Relaxed surfaces of GdCoNi3Fe (Amm2)

Miller indices refer to the conventional cell with roughly a = 4.0 Å, b = 5.0 Å, c = 8.4 Å. A slab's termination, or an adsorbate's site, needn't be the most stable one. Unless it was free, the lattice is the bulk crystal's, which may come from another functional.

A (011) slab (3 Co, 3 Fe, 3 Gd and 9 Ni atoms, net moment 4.3 μB), relaxed in r2SCAN with the first 6 atoms held:
18
Lattice="3.9448 0 0 0 4.9147 0 0 0 26.8533" pbc="T T F"
Ni 0 2.439 11.991
Ni 1.972 1.163 12.684
Fe 1.972 3.617 12.686
Co 0 4.877 13.429
Ni 1.972 4.806 14.84
Gd 0 2.392 14.862
Ni 0 4.879 7.874
Fe 1.972 1.283 8.322
Ni 1.972 3.77 8.504
Co 0 2.499 8.876
Gd 0 0.029 10.541
Ni 1.972 2.418 10.513
Ni 0 4.802 16.33
Fe 1.972 1.03 16.986
Ni 1.972 3.516 17.018
Co 0 2.258 17.725
Ni 1.972 2.118 19.043
Gd 0 4.737 19.126

A (011) slab (3 Co, 3 Fe, 3 Gd and 9 Ni atoms, net moment 4.2 μB), relaxed in r2SCAN with the first 6 atoms held:
18
Lattice="3.9448 0 0 0 4.9147 0 0 0 26.8724" pbc="T T F"
Gd 0 0.014 12.013
Ni 1.972 2.428 11.991
Ni 0 2.439 13.443
Ni 1.972 1.163 14.136
Fe 1.972 3.617 14.138
Co 0 4.877 14.881
Ni 1.972 0.175 7.804
Gd 0 2.59 7.763
Ni 0 0.084 9.168
Fe 1.972 1.276 9.847
Ni 1.972 3.718 9.827
Co 0 2.504 10.483
Gd 0 2.349 16.331
Ni 1.972 4.815 16.297
Ni 0 4.772 17.91
Ni 1.972 3.413 18.306
Fe 1.972 0.995 18.46
Co 0 2.404 19.056

A (001) slab (3 Co, 3 Fe, 3 Gd and 9 Ni atoms, net moment 4.5 μB), relaxed in r2SCAN with the first 6 atoms held:
18
Lattice="3.9448 0 0 0 4.9936 0 0 0 26.7121" pbc="T T F"
Fe 1.972 2.497 11.923
Gd 0 0 11.974
Co 0 2.497 13.386
Ni 1.972 1.245 14.042
Ni 1.972 3.748 14.042
Ni 0 0 14.789
Fe 1.972 0 7.823
Gd 0 2.497 7.842
Co 0 0 9.059
Ni 1.972 1.262 9.829
Ni 1.972 3.731 9.829
Ni 0 2.497 10.584
Fe 1.972 0 16.177
Gd 0 2.497 16.187
Co 0 0 17.89
Ni 1.972 1.31 18.141
Ni 1.972 3.683 18.141
Ni 0 2.497 18.768

A (120) slab (10 Co, 10 Fe, 10 Gd and 30 Ni atoms, net moment 14.2 μB), relaxed in r2SCAN:
60
Lattice="8.4665 0 0 0 9.3371 0 0 0 25.9286" pbc="T T F"
Fe 4.267 7.738 7.78
Gd 8.426 0.149 8.731
Co 7.34 4.623 8.667
Ni 2.114 2.276 8.821
Gd 4.334 4.76 8.786
Ni 6.252 6.932 8.785
Ni 2.271 6.957 8.808
Ni 6.381 2.426 8.888
Ni 1.356 4.53 8.903
Co 2.879 9.283 8.873
Ni 5.628 9.293 8.854
Fe 4.27 1.708 9.744
Fe 0.042 6.379 9.733
Co 2.804 3.387 10.741
Co 7.12 8.072 10.673
Ni 6.39 5.644 10.827
Ni 1.372 8.042 10.809
Ni 2.12 1.022 10.877
Ni 6.366 1.027 10.875
Gd 8.4 3.359 10.913
Ni 2.135 5.691 10.85
Gd 4.225 8.008 10.901
Ni 5.572 3.318 10.959
Fe 0.006 0.338 11.892
Fe 4.241 5.012 11.897
Ni 2.123 4.323 12.93
Gd 8.37 6.677 12.941
Ni 1.355 2.018 12.967
Gd 4.137 1.987 12.987
Co 6.985 2 12.975
Ni 6.356 4.342 12.999
Ni 5.588 6.647 12.962
Co 2.752 6.664 12.954
Ni 2.126 9.014 12.978
Ni 6.359 8.988 12.951
Fe 0.008 3.653 14.031
Fe 4.239 8.326 14.037
Gd 8.459 0.656 15.028
Ni 1.339 5.347 14.97
Gd 4.167 5.306 15.015
Ni 5.605 0.623 15.12
Ni 2.156 3.021 15.101
Ni 6.368 2.974 15.078
Ni 2.133 7.637 15.054
Ni 6.353 7.642 15.051
Co 7.038 5.277 15.188
Co 2.886 0.592 15.256
Fe 4.276 2.286 16.196
Fe 0.036 6.956 16.185
Ni 5.589 4.134 17.025
Ni 2.147 6.239 17.04
Ni 2.019 1.732 17.144
Ni 6.505 1.707 17.12
Gd 0.101 3.904 17.142
Ni 6.347 6.389 17.107
Ni 1.395 8.708 17.075
Co 7.112 8.719 17.056
Gd 4.192 8.515 17.198
Co 3.107 4.042 17.262
Fe 0.033 0.927 18.149

A (113) slab (5 Co, 5 Fe, 5 Gd and 15 Ni atoms, net moment 6.8 μB), relaxed in r2SCAN with the first 12 atoms held:
30
Lattice="6.302 0 0 0.4909 6.3448 0 0 0 24.765" pbc="T T F"
Ni 4.651 4.304 10.818
Ni 4.4 0.147 11.893
Gd 2.458 2.262 11.898
Ni 5.643 2.257 11.864
Co 0.52 4.377 11.899
Fe 2.738 5.432 11.861
Ni 0.328 0.221 12.904
Fe 4.716 1.349 13.947
Ni 1.81 4.519 13.949
Co 2.499 0.294 13.985
Ni 0.567 2.409 13.979
Gd 4.928 4.524 13.984
Co 2.274 6.249 7.676
Fe 4.049 0.945 7.76
Ni 6.241 1.896 7.79
Ni 1.108 4.132 7.847
Gd 4.33 4.141 7.762
Ni 2.155 2.071 8.679
Co 4.373 2.179 9.703
Ni 3.638 6.332 9.74
Gd 0.017 0.003 9.843
Fe 6.546 3.172 9.794
Ni 2.453 4.188 9.836
Ni 2.765 2.463 15.01
Ni 3.859 0.417 15.925
Co 4.921 2.644 16.012
Fe 0.896 3.63 15.991
Ni 3.117 4.659 15.981
Gd 0.573 0.43 16.076
Ni 5.361 4.82 16.805

A (010) slab (5 Co, 5 Fe, 5 Gd and 15 Ni atoms, net moment 7.4 μB), relaxed in r2SCAN:
30
Lattice="3.9448 0 0 0 8.4665 0 0 0 27.8703" pbc="T T F"
Ni 1.972 6.285 7.843
Fe 1.972 4.114 8.867
Co 0 5.559 8.917
Gd 0 0.008 8.969
Ni 0 2.861 9.18
Ni 1.972 2.113 10.212
Ni 1.972 6.342 10.164
Co 0 1.388 11.337
Ni 0 7.114 11.41
Fe 1.972 8.45 11.43
Gd 0 4.319 11.456
Ni 1.972 2.092 12.687
Ni 1.972 6.337 12.685
Gd 0 0.029 13.935
Ni 0 2.876 13.935
Fe 1.972 4.207 13.935
Co 0 5.646 13.935
Ni 1.972 2.092 15.183
Ni 1.972 6.337 15.185
Gd 0 4.319 16.415
Fe 1.972 8.45 16.44
Co 0 1.388 16.534
Ni 0 7.114 16.46
Ni 1.972 2.113 17.658
Ni 1.972 6.342 17.706
Ni 0 2.861 18.691
Gd 0 0.008 18.901
Fe 1.972 4.114 19.004
Co 0 5.559 18.954
Ni 1.972 6.285 20.027

A (013) slab (5 Co, 5 Fe, 5 Gd and 15 Ni atoms, net moment 7.4 μB), relaxed in r2SCAN with the first 8 atoms held:
30
Lattice="3.9448 0 0 0 8.6038 0 0 0 27.6681" pbc="T T F"
Ni 1.972 2.11 12.607
Fe 1.972 6.413 12.604
Ni 1.972 8.545 13.833
Ni 0 1.393 13.87
Gd 0 4.264 13.876
Co 0 7.133 13.878
Fe 1.972 2.066 15.061
Ni 1.972 6.366 15.064
Fe 1.972 6.76 7.777
Co 0 7.369 8.887
Gd 0 4.475 8.99
Ni 1.972 0.087 9.122
Ni 0 1.391 9.075
Fe 1.972 2.198 10.156
Ni 1.972 6.476 10.153
Co 0 2.928 11.324
Ni 1.972 4.308 11.347
Ni 0 5.733 11.418
Gd 0 8.595 11.468
Ni 1.972 4.207 16.31
Gd 0 8.475 16.26
Co 0 2.769 16.366
Ni 0 5.631 16.375
Ni 1.972 2.045 17.507
Fe 1.972 6.343 17.508
Ni 0 1.222 18.468
Ni 1.972 8.524 18.583
Gd 0 4.227 18.771
Co 0 7.195 18.842
Ni 1.972 6.264 19.769
